Relaxed structures from a DFT study of Ru(acac)2(CO) adsorbed on Ru(10-15)

They can include metastable forms and reference structures, such as a clean host or a free molecule. Learned potentials proposed many of the starting structures, and made any amorphous part.

A slab (C11H14O5Ru101), relaxed in rev-vdW-DF2 with the first 50 atoms held:
131
Lattice="14.2115 0 0 -6.4626 11.9131 0 0 0 25" pbc="T T F"
Ru 7.378 0.919 6
Ru 6.086 3.301 6
Ru 4.793 5.684 6
Ru 3.501 8.067 6
Ru 2.208 10.449 6
Ru 0.273 0.148 6.134
Ru -1.02 2.53 6.134
Ru -2.312 4.913 6.134
Ru -3.605 7.296 6.134
Ru -4.897 9.678 6.134
Ru 4.793 1.058 6.803
Ru 3.501 3.441 6.803
Ru 2.208 5.824 6.803
Ru 0.916 8.206 6.803
Ru -0.377 10.589 6.803
Ru 11.899 0.287 6.937
Ru 10.607 2.67 6.937
Ru 9.314 5.053 6.937
Ru 8.022 7.435 6.937
Ru 6.729 9.818 6.937
Ru 2.208 1.198 7.607
Ru 0.916 3.581 7.607
Ru -0.377 5.963 7.607
Ru -1.669 8.346 7.607
Ru -2.962 10.729 7.607
Ru 9.314 0.427 7.741
Ru 8.022 2.81 7.741
Ru 6.729 5.192 7.741
Ru 5.437 7.575 7.741
Ru 4.144 9.957 7.741
Ru -0.377 1.338 8.411
Ru -1.669 3.72 8.411
Ru -2.962 6.103 8.411
Ru -4.254 8.485 8.411
Ru -5.547 10.868 8.411
Ru 6.729 0.567 8.544
Ru 5.437 2.949 8.544
Ru 4.144 5.332 8.544
Ru 2.852 7.714 8.544
Ru 1.559 10.097 8.544
Ru 11.25 1.477 9.214
Ru 9.957 3.86 9.214
Ru 8.665 6.242 9.214
Ru 7.372 8.625 9.214
Ru 6.08 11.008 9.214
Ru 4.144 0.706 9.348
Ru 2.852 3.089 9.348
Ru 1.559 5.471 9.348
Ru 0.267 7.854 9.348
Ru -1.026 10.237 9.348
Ru 8.672 1.625 10.012
Ru 7.373 4.002 10.004
Ru 6.08 6.379 10.017
Ru 4.794 8.776 10.035
Ru 3.485 11.147 10.005
Ru 1.567 0.857 10.122
Ru 0.273 3.245 10.113
Ru -1.024 5.622 10.121
Ru -2.313 7.999 10.135
Ru -3.599 10.377 10.118
Ru 6.077 1.761 10.808
Ru 4.786 4.146 10.792
Ru 3.485 6.517 10.779
Ru 2.203 8.906 10.781
Ru 0.903 11.285 10.792
Ru 13.203 0.997 10.917
Ru 11.893 3.374 10.946
Ru 8.014 10.499 10.941
Ru 10.591 5.731 10.96
Ru 9.287 8.13 10.955
Ru 0.894 6.644 11.632
Ru 10.594 1.125 11.707
Ru 3.47 1.879 11.652
Ru 9.297 3.507 11.698
Ru 2.184 4.286 11.661
Ru 7.999 5.876 11.733
Ru 6.69 8.224 11.724
Ru -0.403 9.026 11.653
Ru -1.678 11.412 11.656
Ru 5.422 10.624 11.8
Ru 0.888 2.081 12.33
Ru -0.407 4.43 12.327
Ru -4.26 11.54 12.336
Ru -1.723 6.771 12.353
Ru -3.046 9.165 12.357
Ru 7.99 1.266 12.501
Ru 6.665 3.641 12.466
Ru 5.349 6.004 12.483
Ru 4.086 8.348 12.471
Ru 2.824 10.806 12.481
Ru 7.477 11.783 13.048
Ru 12.57 2.159 13.126
Ru 9.993 6.954 13.104
Ru 8.659 9.334 13.133
Ru 5.466 1.435 13.236
Ru 4.199 3.787 13.23
Ru 11.263 4.527 13.172
Ru 0.298 10.969 13.226
Ru 2.862 6.178 13.334
Ru 1.544 8.63 13.313
C 6.049 10.582 13.898
Ru 11.117 0.027 14.052
O 9.434 1.526 14.534
O 6.754 9.75 14.525
C 9.401 2.719 14.99
O 12.235 1.871 15.146
C 10.532 3.61 15.126
H -0.174 6.47 15.075
H 4.88 8.098 15.087
H 7.877 4.241 15.179
O 2.477 6.63 15.227
H 7.276 2.55 15.28
C 11.893 3.15 15.282
C 1.602 7.662 15.282
C 2.021 9.046 15.426
C 8.1 3.225 15.546
C 3.37 9.547 15.621
O 3.582 10.8 15.576
H -0.323 3.838 15.732
H 10.297 4.528 15.677
C 0.209 7.276 15.718
H -0.489 8.124 15.672
H 1.249 9.762 15.733
C 4.481 8.607 15.986
C -1.352 3.977 16.088
H -1.609 5.042 16.057
H 5.302 9.168 16.443
H 8.18 3.276 16.646
H 4.111 7.808 16.642
H 0.25 6.903 16.758
H -1.401 3.63 17.136

A slab (C11H14O5Ru101), relaxed in rev-vdW-DF2 with the first 50 atoms held:
131
Lattice="14.2115 0 0 -6.4626 11.9131 0 0 0 25" pbc="T T F"
Ru 7.378 0.919 6
Ru 6.086 3.301 6
Ru 4.793 5.684 6
Ru 3.501 8.067 6
Ru 2.208 10.449 6
Ru 0.273 0.148 6.134
Ru -1.02 2.53 6.134
Ru -2.312 4.913 6.134
Ru -3.605 7.296 6.134
Ru -4.897 9.678 6.134
Ru 4.793 1.058 6.803
Ru 3.501 3.441 6.803
Ru 2.208 5.824 6.803
Ru 0.916 8.206 6.803
Ru -0.377 10.589 6.803
Ru 11.899 0.287 6.937
Ru 10.607 2.67 6.937
Ru 9.314 5.053 6.937
Ru 8.022 7.435 6.937
Ru 6.729 9.818 6.937
Ru 2.208 1.198 7.607
Ru 0.916 3.581 7.607
Ru -0.377 5.963 7.607
Ru -1.669 8.346 7.607
Ru -2.962 10.729 7.607
Ru 9.314 0.427 7.741
Ru 8.022 2.81 7.741
Ru 6.729 5.192 7.741
Ru 5.437 7.575 7.741
Ru 4.144 9.957 7.741
Ru -0.377 1.338 8.411
Ru -1.669 3.72 8.411
Ru -2.962 6.103 8.411
Ru -4.254 8.485 8.411
Ru -5.547 10.868 8.411
Ru 6.729 0.567 8.544
Ru 5.437 2.949 8.544
Ru 4.144 5.332 8.544
Ru 2.852 7.714 8.544
Ru 1.559 10.097 8.544
Ru 11.25 1.477 9.214
Ru 9.957 3.86 9.214
Ru 8.665 6.242 9.214
Ru 7.372 8.625 9.214
Ru 6.08 11.008 9.214
Ru 4.144 0.706 9.348
Ru 2.852 3.089 9.348
Ru 1.559 5.471 9.348
Ru 0.267 7.854 9.348
Ru -1.026 10.237 9.348
Ru 8.675 1.619 10.022
Ru 7.364 3.995 10.022
Ru 6.092 6.384 10.031
Ru 4.795 8.768 10.009
Ru 3.497 11.143 10.003
Ru 1.564 0.852 10.123
Ru 0.28 3.224 10.117
Ru -1.013 5.607 10.111
Ru -2.308 7.993 10.122
Ru -3.601 10.377 10.119
Ru 6.089 1.767 10.813
Ru 4.798 4.137 10.79
Ru 3.486 6.519 10.792
Ru 2.204 8.909 10.789
Ru 0.913 11.291 10.804
Ru 11.903 3.364 10.946
Ru 10.599 5.76 10.922
Ru 9.284 8.122 10.948
Ru 7.998 10.511 10.938
Ru 13.167 0.989 10.95
Ru 3.462 1.882 11.615
Ru 2.178 4.256 11.646
Ru 0.884 6.643 11.645
Ru -1.696 11.427 11.647
Ru 10.597 1.114 11.693
Ru 9.324 3.491 11.672
Ru 6.696 8.27 11.74
Ru -0.414 9.04 11.654
Ru 5.414 10.644 11.737
Ru 7.976 5.885 11.763
Ru -0.362 4.403 12.324
Ru -1.672 6.77 12.331
Ru -3.012 9.171 12.343
Ru -4.313 11.536 12.335
Ru 0.854 2.021 12.352
Ru 8.023 1.247 12.506
Ru 5.349 6.041 12.473
Ru 4.091 8.389 12.47
Ru 2.809 10.745 12.466
Ru 6.665 3.619 12.621
Ru 11.285 4.599 13.112
Ru 9.998 6.98 13.1
Ru 8.688 9.372 13.095
Ru 7.407 11.731 13.094
Ru 12.512 2.205 13.178
Ru 2.865 6.215 13.225
Ru 1.599 8.561 13.222
Ru 0.315 10.902 13.229
Ru 5.422 1.305 13.284
Ru 4.1 3.836 13.307
Ru 8.865 4.424 14.017
O 9.002 2.24 14.44
C 8.678 6.358 14.477
O 6.772 3.856 14.707
C 9.977 1.564 14.949
H 3.683 11.327 14.88
C 11.326 2.028 15.114
O 10.825 4.423 15.126
H 5.89 6.427 15.139
C 11.719 3.416 15.213
C 5.593 4.275 15.192
H 3.444 0.082 15.319
O 5.792 1.269 15.265
C 4.617 1.895 15.282
H 2.473 1.579 15.406
C 4.537 3.35 15.417
H 8.568 0.037 15.473
C 9.652 0.202 15.487
O 8.23 6.893 15.452
C 3.41 1.102 15.726
H 11.96 1.334 15.677
H -0.876 4.752 15.705
C 5.534 5.639 15.818
H -0.476 3.021 15.907
H 3.676 3.735 15.973
C -1.267 3.775 16.02
H 4.51 5.881 16.133
H 10.031 0.098 16.517
H 6.201 5.654 16.697
H 3.417 1.029 16.829
H -1.553 3.841 17.085

A slab (C11H14O5Ru101), relaxed in rev-vdW-DF2 with the first 50 atoms held:
131
Lattice="14.2115 0 0 -6.4626 11.9131 0 0 0 25" pbc="T T F"
Ru 7.378 0.919 6
Ru 6.086 3.301 6
Ru 4.793 5.684 6
Ru 3.501 8.067 6
Ru 2.208 10.449 6
Ru 0.273 0.148 6.134
Ru -1.02 2.53 6.134
Ru -2.312 4.913 6.134
Ru -3.605 7.296 6.134
Ru -4.897 9.678 6.134
Ru 4.793 1.058 6.803
Ru 3.501 3.441 6.803
Ru 2.208 5.824 6.803
Ru 0.916 8.206 6.803
Ru -0.377 10.589 6.803
Ru 11.899 0.287 6.937
Ru 10.607 2.67 6.937
Ru 9.314 5.053 6.937
Ru 8.022 7.435 6.937
Ru 6.729 9.818 6.937
Ru 2.208 1.198 7.607
Ru 0.916 3.581 7.607
Ru -0.377 5.963 7.607
Ru -1.669 8.346 7.607
Ru -2.962 10.729 7.607
Ru 9.314 0.427 7.741
Ru 8.022 2.81 7.741
Ru 6.729 5.192 7.741
Ru 5.437 7.575 7.741
Ru 4.144 9.957 7.741
Ru -0.377 1.338 8.411
Ru -1.669 3.72 8.411
Ru -2.962 6.103 8.411
Ru -4.254 8.485 8.411
Ru -5.547 10.868 8.411
Ru 6.729 0.567 8.544
Ru 5.437 2.949 8.544
Ru 4.144 5.332 8.544
Ru 2.852 7.714 8.544
Ru 1.559 10.097 8.544
Ru 11.25 1.477 9.214
Ru 9.957 3.86 9.214
Ru 8.665 6.242 9.214
Ru 7.372 8.625 9.214
Ru 6.08 11.008 9.214
Ru 4.144 0.706 9.348
Ru 2.852 3.089 9.348
Ru 1.559 5.471 9.348
Ru 0.267 7.854 9.348
Ru -1.026 10.237 9.348
Ru 8.676 1.622 10.02
Ru 7.382 4.002 10.012
Ru 6.091 6.384 10.015
Ru 4.796 8.772 10.022
Ru 3.498 11.15 10.021
Ru 1.57 0.851 10.117
Ru 0.278 3.225 10.12
Ru -1.022 5.606 10.106
Ru -2.318 8.007 10.109
Ru -3.602 10.376 10.122
Ru 6.086 1.756 10.802
Ru 4.788 4.138 10.797
Ru 3.493 6.52 10.808
Ru 2.2 8.908 10.793
Ru 0.895 11.282 10.794
Ru 13.169 0.977 10.937
Ru 11.867 3.365 10.946
Ru 10.577 5.742 10.933
Ru 9.283 8.135 10.922
Ru 7.999 10.511 10.933
Ru 2.176 4.267 11.639
Ru 0.881 6.631 11.574
Ru -0.394 9.051 11.64
Ru -1.704 11.429 11.627
Ru 10.581 1.108 11.747
Ru 3.475 1.884 11.655
Ru 9.278 3.491 11.736
Ru 8.009 5.886 11.744
Ru 6.717 8.26 11.729
Ru 5.406 10.654 11.741
Ru 0.868 2.01 12.335
Ru -0.374 4.378 12.305
Ru -1.686 6.758 12.322
Ru -4.293 11.539 12.328
Ru -3.035 9.178 12.364
Ru 7.976 1.248 12.481
Ru 6.671 3.613 12.487
Ru 5.413 5.976 12.464
Ru 4.125 8.389 12.526
Ru 2.811 10.785 12.476
Ru 12.591 2.191 13.086
Ru 9.953 6.951 13.138
Ru 8.695 9.363 13.081
Ru 7.415 11.73 13.086
Ru 5.485 1.449 13.243
Ru 4.189 3.807 13.226
Ru 11.326 4.603 13.151
Ru 2.886 6.179 13.276
Ru 1.515 8.568 13.273
Ru 0.244 10.925 13.29
Ru -0.991 8.705 14.196
O -1.043 6.531 14.285
O 4.471 8.232 14.548
C -1.304 10.63 14.608
C -1.931 5.62 14.827
C 10.891 6.08 15.028
C 3.714 7.249 15.047
C 2.24 7.409 15.068
O -1.939 11.311 15.347
H 1.67 6.52 15.397
H -0.357 4.317 15.52
H 10.226 5.357 15.521
C -3.592 7.458 15.45
O -2.736 8.407 15.461
C 1.527 8.663 15.484
H 5.36 6.044 15.743
H 3.308 9.905 15.691
C -1.291 4.763 15.893
O 0.268 8.549 15.874
H 8.556 6.987 15.977
H 8.977 8.737 15.998
H 1.743 10.739 15.974
C 4.385 6.404 16.103
C 2.3 9.8 16.111
H -1.965 3.956 16.215
C 9.339 7.72 16.215
H 3.768 5.543 16.393
H -1.056 5.392 16.772
H 4.558 7.026 17.001
H 2.374 9.613 17.197
H 9.555 7.674 17.297

A slab (C11H14O5Ru101), relaxed in rev-vdW-DF2 with the first 50 atoms held:
131
Lattice="14.2115 0 0 -6.4626 11.9131 0 0 0 25" pbc="T T F"
Ru 7.378 0.919 6
Ru 6.086 3.301 6
Ru 4.793 5.684 6
Ru 3.501 8.067 6
Ru 2.208 10.449 6
Ru 0.273 0.148 6.134
Ru -1.02 2.53 6.134
Ru -2.312 4.913 6.134
Ru -3.605 7.296 6.134
Ru -4.897 9.678 6.134
Ru 4.793 1.058 6.803
Ru 3.501 3.441 6.803
Ru 2.208 5.824 6.803
Ru 0.916 8.206 6.803
Ru -0.377 10.589 6.803
Ru 11.899 0.287 6.937
Ru 10.607 2.67 6.937
Ru 9.314 5.053 6.937
Ru 8.022 7.435 6.937
Ru 6.729 9.818 6.937
Ru 2.208 1.198 7.607
Ru 0.916 3.581 7.607
Ru -0.377 5.963 7.607
Ru -1.669 8.346 7.607
Ru -2.962 10.729 7.607
Ru 9.314 0.427 7.741
Ru 8.022 2.81 7.741
Ru 6.729 5.192 7.741
Ru 5.437 7.575 7.741
Ru 4.144 9.957 7.741
Ru -0.377 1.338 8.411
Ru -1.669 3.72 8.411
Ru -2.962 6.103 8.411
Ru -4.254 8.485 8.411
Ru -5.547 10.868 8.411
Ru 6.729 0.567 8.544
Ru 5.437 2.949 8.544
Ru 4.144 5.332 8.544
Ru 2.852 7.714 8.544
Ru 1.559 10.097 8.544
Ru 11.25 1.477 9.214
Ru 9.957 3.86 9.214
Ru 8.665 6.242 9.214
Ru 7.372 8.625 9.214
Ru 6.08 11.008 9.214
Ru 4.144 0.706 9.348
Ru 2.852 3.089 9.348
Ru 1.559 5.471 9.348
Ru 0.267 7.854 9.348
Ru -1.026 10.237 9.348
Ru 8.678 1.629 10.019
Ru 7.378 3.998 10.005
Ru 6.082 6.382 10.005
Ru 4.796 8.773 10.019
Ru 3.499 11.151 10.017
Ru 1.57 0.848 10.123
Ru 0.277 3.224 10.12
Ru -1.018 5.605 10.106
Ru -2.316 8.012 10.131
Ru -3.598 10.366 10.152
Ru 6.085 1.754 10.803
Ru 4.787 4.14 10.796
Ru 3.492 6.522 10.807
Ru 2.203 8.91 10.791
Ru 0.9 11.288 10.778
Ru 13.167 0.983 10.936
Ru 11.867 3.367 10.942
Ru 10.583 5.721 10.908
Ru 9.286 8.149 10.909
Ru 8.001 10.522 10.933
Ru 2.172 4.266 11.642
Ru 0.87 6.634 11.58
Ru -0.385 9.068 11.636
Ru -1.704 11.424 11.637
Ru 10.583 1.11 11.742
Ru 3.473 1.883 11.655
Ru 9.288 3.497 11.736
Ru 7.981 5.866 11.744
Ru 6.713 8.258 11.725
Ru 5.408 10.654 11.738
Ru 0.863 2.01 12.341
Ru -0.379 4.382 12.308
Ru -1.681 6.735 12.315
Ru -4.306 11.559 12.338
Ru 7.981 1.266 12.478
Ru 6.67 3.614 12.486
Ru 5.411 5.978 12.462
Ru 4.136 8.393 12.528
Ru -3.045 9.174 12.485
Ru 2.817 10.791 12.472
Ru 12.578 2.203 13.088
Ru 9.81 6.886 13.092
Ru 8.618 9.363 13.087
Ru 7.393 11.746 13.085
Ru 5.486 1.448 13.241
Ru 4.189 3.805 13.225
Ru 11.306 4.629 13.158
Ru 2.881 6.181 13.272
Ru 1.53 8.569 13.272
Ru 0.274 10.947 13.286
Ru -0.914 8.768 14.171
O -1.175 6.64 14.315
O 4.489 8.213 14.547
O -3.038 8.811 14.639
C -1.087 10.725 14.733
C -2.148 5.822 14.88
C 3.729 7.224 15.038
C -3.877 7.786 14.988
C -3.468 6.407 15.115
C 2.255 7.391 15.071
H 8.619 9.127 15.274
H 1.682 6.5 15.391
C 1.548 8.641 15.481
H -0.692 4.389 15.577
O -1.714 11.297 15.562
H 10.078 5.793 15.73
H 5.375 6.012 15.721
H 3.331 9.871 15.714
C 9.146 8.275 15.783
O 0.279 8.528 15.866
C -1.578 4.921 15.955
H 8.407 7.484 15.959
H 1.769 10.716 15.976
C 4.401 6.372 16.087
C 2.317 9.773 16.12
H 11.893 4.182 16.294
H 3.783 5.51 16.372
H 9.483 8.699 16.745
H -1.275 5.532 16.825
H 4.578 6.986 16.99
H 2.374 9.583 17.207

A slab (C11H14O5Ru101), relaxed in rev-vdW-DF2 with the first 50 atoms held:
131
Lattice="14.2115 0 0 -6.4626 11.9131 0 0 0 25" pbc="T T F"
Ru 7.378 0.919 6
Ru 6.086 3.301 6
Ru 4.793 5.684 6
Ru 3.501 8.067 6
Ru 2.208 10.449 6
Ru 0.273 0.148 6.134
Ru -1.02 2.53 6.134
Ru -2.312 4.913 6.134
Ru -3.605 7.296 6.134
Ru -4.897 9.678 6.134
Ru 4.793 1.058 6.803
Ru 3.501 3.441 6.803
Ru 2.208 5.824 6.803
Ru 0.916 8.206 6.803
Ru -0.377 10.589 6.803
Ru 11.899 0.287 6.937
Ru 10.607 2.67 6.937
Ru 9.314 5.053 6.937
Ru 8.022 7.435 6.937
Ru 6.729 9.818 6.937
Ru 2.208 1.198 7.607
Ru 0.916 3.581 7.607
Ru -0.377 5.963 7.607
Ru -1.669 8.346 7.607
Ru -2.962 10.729 7.607
Ru 9.314 0.427 7.741
Ru 8.022 2.81 7.741
Ru 6.729 5.192 7.741
Ru 5.437 7.575 7.741
Ru 4.144 9.957 7.741
Ru -0.377 1.338 8.411
Ru -1.669 3.72 8.411
Ru -2.962 6.103 8.411
Ru -4.254 8.485 8.411
Ru -5.547 10.868 8.411
Ru 6.729 0.567 8.544
Ru 5.437 2.949 8.544
Ru 4.144 5.332 8.544
Ru 2.852 7.714 8.544
Ru 1.559 10.097 8.544
Ru 11.25 1.477 9.214
Ru 9.957 3.86 9.214
Ru 8.665 6.242 9.214
Ru 7.372 8.625 9.214
Ru 6.08 11.008 9.214
Ru 4.144 0.706 9.348
Ru 2.852 3.089 9.348
Ru 1.559 5.471 9.348
Ru 0.267 7.854 9.348
Ru -1.026 10.237 9.348
Ru 8.666 1.621 10.017
Ru 7.378 4.008 10.006
Ru 6.091 6.384 10.009
Ru 4.79 8.767 10.02
Ru 3.499 11.147 10.032
Ru 1.566 0.851 10.129
Ru 0.275 3.232 10.122
Ru -1.018 5.623 10.118
Ru -2.309 7.997 10.118
Ru -3.599 10.383 10.117
Ru 6.079 1.756 10.795
Ru 4.789 4.136 10.79
Ru 3.49 6.518 10.792
Ru 2.206 8.914 10.802
Ru 0.921 11.291 10.783
Ru 13.179 0.977 10.923
Ru 9.29 8.126 10.938
Ru 8.002 10.502 10.931
Ru 11.897 3.378 10.95
Ru 10.591 5.737 10.951
Ru 2.175 4.267 11.65
Ru -0.406 9.037 11.626
Ru -1.688 11.412 11.65
Ru 10.586 1.176 11.692
Ru 3.469 1.876 11.655
Ru 9.286 3.496 11.721
Ru 8.005 5.876 11.742
Ru 0.883 6.664 11.656
Ru 6.707 8.267 11.735
Ru 5.44 10.614 11.764
Ru 0.884 2.011 12.33
Ru -0.372 4.471 12.316
Ru -1.719 6.784 12.339
Ru -3.013 9.166 12.333
Ru -4.272 11.543 12.334
Ru 7.938 1.256 12.476
Ru 6.679 3.625 12.467
Ru 5.385 6.003 12.47
Ru 4.124 8.333 12.469
Ru 2.783 10.789 12.599
Ru 12.564 2.197 13.12
Ru 9.994 6.988 13.094
Ru 8.726 9.351 13.096
Ru 7.371 11.7 13.149
Ru 5.463 1.466 13.231
Ru 4.189 3.81 13.225
Ru 11.294 4.549 13.157
Ru 2.904 6.149 13.229
Ru 1.575 8.483 13.324
Ru 0.226 10.942 13.271
Ru 11.303 0.054 13.896
O 3.285 10.737 14.709
H 5.299 8.997 14.982
C 6.523 11.67 15.008
O -1.313 2.746 15.063
O 10.269 1.515 15.17
C 10.79 3.894 15.216
H -1.419 8.943 15.229
C 3.234 9.538 15.243
O 0.474 10.793 15.223
C 9.935 2.711 15.346
C -1.981 3.848 15.296
H 8.083 3.822 15.31
C 0.674 9.463 15.259
H -0.263 5.123 15.501
C 1.994 8.89 15.465
H 10.332 4.792 15.648
H -0.336 7.577 15.616
H 7.918 2.076 15.722
C 8.537 2.973 15.848
C -0.5 8.653 15.757
C 4.513 8.957 15.755
C -1.221 4.935 16.007
H 2.043 7.946 16.013
H -1.798 5.866 16.065
H 4.387 7.923 16.096
O 6.807 11.474 16.138
H 4.865 9.583 16.594
H -0.641 8.856 16.834
H 8.576 3.236 16.919
H -0.999 4.584 17.03
